Relaxed crystal structures

Pt3Te2 (R-3m), relaxed in r2SCAN+D4:
{"group": "R-3m", "cell": {"a": 4.021, "c": 23.52}, "sites": [["Pt", "3a", 0, 0, 0], ["Pt", "6c", 0, 0, 0.3906], ["Te", "6c", 0, 0, 0.2275]]}

Pt2Te (Cmcm), relaxed in r2SCAN+D4:
{"group": "Cmcm", "cell": {"a": 3.956, "b": 16.077, "c": 3.937}, "sites": [["Pt", "4c", 0, 0.9387, 0.25], ["Pt", "4c", 0, 0.5691, 0.25], ["Te", "4c", 0, 0.1731, 0.25]]}
